Relaxed structures: Pm-3m MgAu(110) on Fm-3m MgO(100)

6 cells of MgAu(110) on 10 of MgO(100), with [001] along [01-2]; the film is strained by +1.7% and −4.1% in the plane and +2.0% along its normal. The learned potential PET-MAD placed the film on the substrate, for up to three pairs of terminations. DFT then relaxed up to 6 Å on each side of the interface, with the rest of the substrate held and the rest of the film rigid, and the same atoms of each slab alone.

The interface (30 Au, 120 Mg and 90 O atoms), relaxed in r2SCAN+rVV10:
240
Lattice="2.9591 8.8772 0 -8.8772 2.9591 0 0 0 43.2" pbc="T T F"
O -4.441 1.479 7.07
O -1.482 1.479 7.07
Mg -5.921 2.959 7.086
Mg -2.962 2.959 7.086
Mg -0.003 2.959 7.086
O -7.4 4.438 7.07
O -4.441 4.438 7.07
O -1.482 4.438 7.07
O 1.477 4.438 7.07
Mg -5.921 5.918 7.086
Mg -2.962 5.918 7.086
Mg -0.003 5.918 7.086
O -4.441 7.397 7.07
O -1.482 7.397 7.07
O 1.477 7.397 7.07
Mg -5.921 8.877 7.086
Mg -2.962 8.877 7.086
Mg -0.003 8.877 7.086
Mg 2.956 8.877 7.086
O -4.441 10.357 7.07
Mg -4.441 1.479 9.174
Mg -1.482 1.479 9.174
O -5.921 2.959 9.193
O -2.962 2.959 9.193
O -0.003 2.958 9.193
Mg -7.4 4.439 9.174
Mg -4.441 4.439 9.174
Mg -1.482 4.439 9.174
Mg 1.477 4.439 9.174
O -5.921 5.918 9.193
O -2.962 5.918 9.193
O -0.003 5.918 9.193
Mg -4.441 7.397 9.174
Mg -1.482 7.397 9.174
Mg 1.477 7.397 9.174
O -5.921 8.877 9.193
O -2.962 8.877 9.193
O -0.003 8.877 9.193
O 2.956 8.877 9.193
Mg -4.441 10.357 9.174
O -1.481 1.479 11.286
Mg -5.92 2.959 11.269
Mg -2.961 2.959 11.269
Mg -0.002 2.959 11.269
O -7.399 4.438 11.286
O -4.44 4.438 11.286
O -1.481 4.438 11.286
O 1.478 4.438 11.286
Mg -5.92 5.918 11.269
Mg -2.961 5.918 11.269
Mg -0.002 5.918 11.269
O -4.44 7.397 11.286
O -1.481 7.397 11.286
O 1.478 7.397 11.286
Mg -5.92 8.877 11.269
Mg -2.961 8.877 11.269
Mg -0.002 8.877 11.269
Mg 2.957 8.877 11.269
O -4.44 10.356 11.286
O -1.481 10.356 11.286
O 0 0 13.369
Mg -4.439 1.48 13.369
Mg -1.48 1.48 13.369
O -5.918 2.959 13.369
O -2.959 2.959 13.369
O 0 2.959 13.369
Mg -7.398 4.439 13.369
Mg -4.439 4.439 13.369
Mg -1.48 4.439 13.369
Mg 1.48 4.439 13.369
O -5.918 5.918 13.369
O -2.959 5.918 13.369
O 0 5.918 13.369
Mg -4.439 7.398 13.369
Mg -1.479 7.398 13.369
Mg 1.48 7.398 13.369
O -5.918 8.877 13.369
O -2.959 8.877 13.369
O 0 8.877 13.369
Mg -4.439 10.357 13.369
Mg 0 0 15.461
O -4.439 1.48 15.461
O -1.48 1.48 15.461
Mg -5.918 2.959 15.461
Mg -2.959 2.959 15.461
Mg 0 2.959 15.461
O -7.398 4.439 15.461
O -4.439 4.439 15.461
O -1.48 4.439 15.461
O 1.48 4.439 15.461
Mg -5.918 5.918 15.461
Mg -2.959 5.918 15.461
Mg 0 5.918 15.461
O -4.439 7.398 15.461
O -1.479 7.398 15.461
O 1.48 7.398 15.461
Mg -5.918 8.877 15.461
Mg -2.959 8.877 15.461
Mg 0 8.877 15.461
O -4.439 10.357 15.461
O 0 0 17.553
Mg -4.439 1.479 17.553
Mg -1.48 1.48 17.553
O -5.918 2.959 17.553
O -2.959 2.959 17.553
O 0 2.959 17.553
Mg -7.398 4.439 17.553
Mg -4.439 4.439 17.553
Mg -1.48 4.439 17.553
Mg 1.48 4.439 17.553
O -5.918 5.918 17.553
O -2.959 5.918 17.553
O 0 5.918 17.553
Mg -4.439 7.398 17.553
Mg -1.479 7.398 17.553
Mg 1.48 7.398 17.553
O -5.918 8.877 17.553
O -2.959 8.877 17.553
O 0 8.877 17.553
Mg -4.439 10.357 17.553
O -4.441 1.484 19.651
O -1.471 1.484 19.652
Mg -8.876 2.959 19.651
Mg -5.919 2.958 19.655
Mg -2.96 2.96 19.653
Mg 0.003 2.961 19.652
O -7.397 4.443 19.654
O -4.447 4.442 19.655
O -1.47 4.435 19.655
Mg -5.92 5.917 19.651
Mg -2.957 5.917 19.653
Mg 0.001 5.919 19.655
O -7.398 7.393 19.654
O -4.447 7.394 19.652
O -1.476 7.394 19.651
O 1.482 7.397 19.653
Mg -5.919 8.878 19.651
Mg -2.957 8.877 19.655
Mg -0.002 8.878 19.655
O -4.44 10.358 19.653
Mg -1.479 1.48 21.742
O -8.86 2.978 21.748
O -2.956 2.958 21.724
Mg -7.396 4.44 21.747
Mg 1.479 4.438 21.746
O -2.961 5.919 21.725
Mg -4.437 7.399 21.742
O -5.934 8.86 21.746
O -2.959 8.884 21.738
O 0 8.87 21.736
O -5.935 2.976 21.778
O 0.038 2.967 21.804
Mg -4.448 4.428 21.756
Mg -1.469 4.449 21.757
O -5.955 5.912 21.803
O 0.017 5.901 21.777
Mg -1.475 7.403 21.764
Mg 1.472 7.391 21.753
Mg -4.43 10.365 21.755
Mg -1.484 10.351 21.764
O -1.483 1.481 23.785
Mg -2.944 2.954 23.792
O -4.426 4.411 23.823
O -1.491 4.466 23.825
Mg -2.975 5.923 23.794
O -4.435 7.397 23.784
O 1.496 7.387 23.817
Mg -5.873 8.897 23.821
Mg 2.914 8.861 23.825
O -4.455 10.369 23.823
Mg -0.077 2.98 23.935
Mg -5.839 5.899 23.93
O -1.496 7.414 23.867
Mg -2.98 8.872 23.866
Mg 0.023 8.88 23.861
O -1.461 10.338 23.866
Mg -5.891 2.912 23.96
Mg -0.024 5.965 23.957
O -7.447 4.44 24.196
O -7.342 7.402 24.197
Mg -7.671 4.398 26.31
Mg -7.094 7.459 26.313
Au -1.673 0.76 26.866
Au -0.776 3.533 26.904
Au -5.096 5.359 26.899
Au -4.197 8.128 26.866
Mg -1.462 8.895 26.881
Mg -5.881 10.364 26.898
Au -6.147 2.187 26.96
Mg -3.525 3.004 26.981
Mg -2.331 5.901 26.973
Au 0.29 6.739 26.951
Au -7.37 5.931 28.948
Au -8.306 3.031 29.135
Au -6.428 8.828 29.134
Au -3.953 1.477 29.23
Mg -1.2 2.212 29.223
Mg -5.651 3.743 29.176
Au -2.926 4.452 29.24
Mg -0.205 5.162 29.166
Mg -4.659 6.685 29.221
Au -1.907 7.425 29.23
Mg 0.818 8.169 29.216
Mg -3.717 9.608 29.212
Au -1.694 0.752 31.517
Au -6.133 2.231 31.517
Mg -3.42 2.971 31.517
Au -0.708 3.711 31.517
Mg -7.859 4.45 31.517
Au -5.146 5.19 31.517
Mg -2.434 5.93 31.517
Au 0.279 6.67 31.517
Mg -6.873 7.41 31.517
Au -4.16 8.149 31.517
Mg -1.448 8.889 31.517
Mg -5.886 10.369 31.517
Au -3.92 1.492 33.853
Mg -1.207 2.233 33.86
Au -8.358 2.972 33.853
Mg -5.646 3.713 33.86
Au -2.933 4.451 33.853
Mg -0.221 5.192 33.86
Au -7.372 5.931 33.853
Mg -4.659 6.672 33.86
Au -1.947 7.41 33.853
Mg 0.766 8.151 33.86
Au -6.386 8.89 33.853
Mg -3.673 9.631 33.86
Au -1.706 0.754 36.119
Au -6.145 2.234 36.119
Au -0.72 3.713 36.119
Au -5.158 5.193 36.119
Au 0.267 6.672 36.119
Au -4.172 8.152 36.119
Mg -3.432 2.976 36.241
Mg -7.87 4.455 36.241
Mg -2.446 5.935 36.241
Mg -6.884 7.414 36.241
Mg -1.459 8.894 36.241
Mg -5.898 10.374 36.241

The strained slab of Pm-3m MgAu(110) alone (30 Au and 30 Mg atoms), relaxed in r2SCAN+rVV10:
60
Lattice="2.9591 8.8772 0 -8.8772 2.9591 0 0 0 23.04" pbc="T T F"
Mg -3.414 2.977 6.801
Mg -7.851 4.456 6.8
Mg -2.421 5.934 6.801
Mg -6.872 7.417 6.8
Mg -1.446 8.896 6.8
Mg -5.874 10.373 6.801
Au -1.688 0.754 6.932
Au -6.125 2.24 6.934
Au -0.702 3.711 6.933
Au -5.138 5.201 6.932
Au 0.289 6.684 6.933
Au -4.155 8.147 6.933
Au -3.903 1.495 9.185
Mg -1.188 2.234 9.203
Au -8.338 2.975 9.187
Mg -5.625 3.715 9.203
Au -2.913 4.454 9.186
Mg -0.201 5.194 9.2
Au -7.354 5.934 9.186
Mg -4.64 6.673 9.205
Au -1.928 7.413 9.187
Mg 0.786 8.153 9.205
Au -6.367 8.892 9.185
Mg -3.654 9.632 9.201
Au -1.659 0.748 11.524
Au -6.097 2.227 11.524
Mg -3.385 2.967 11.524
Au -0.672 3.707 11.524
Mg -7.823 4.446 11.524
Au -5.111 5.186 11.524
Mg -2.398 5.926 11.524
Au 0.314 6.666 11.524
Mg -6.837 7.405 11.524
Au -4.125 8.145 11.524
Mg -1.412 8.885 11.524
Mg -5.851 10.364 11.524
Au -3.884 1.488 13.86
Mg -1.172 2.229 13.866
Au -8.323 2.968 13.86
Mg -5.61 3.709 13.866
Au -2.898 4.447 13.86
Mg -0.185 5.188 13.866
Au -7.336 5.927 13.86
Mg -4.624 6.668 13.866
Au -1.911 7.406 13.86
Mg 0.801 8.147 13.866
Au -6.35 8.886 13.86
Mg -3.637 9.627 13.866
Au -1.67 0.75 16.126
Au -6.109 2.229 16.126
Au -0.684 3.709 16.126
Au -5.123 5.189 16.126
Au 0.302 6.668 16.126
Au -4.136 8.148 16.126
Mg -3.396 2.972 16.248
Mg -7.835 4.451 16.248
Mg -2.41 5.931 16.248
Mg -6.849 7.41 16.248
Mg -1.424 8.89 16.248
Mg -5.862 10.369 16.248
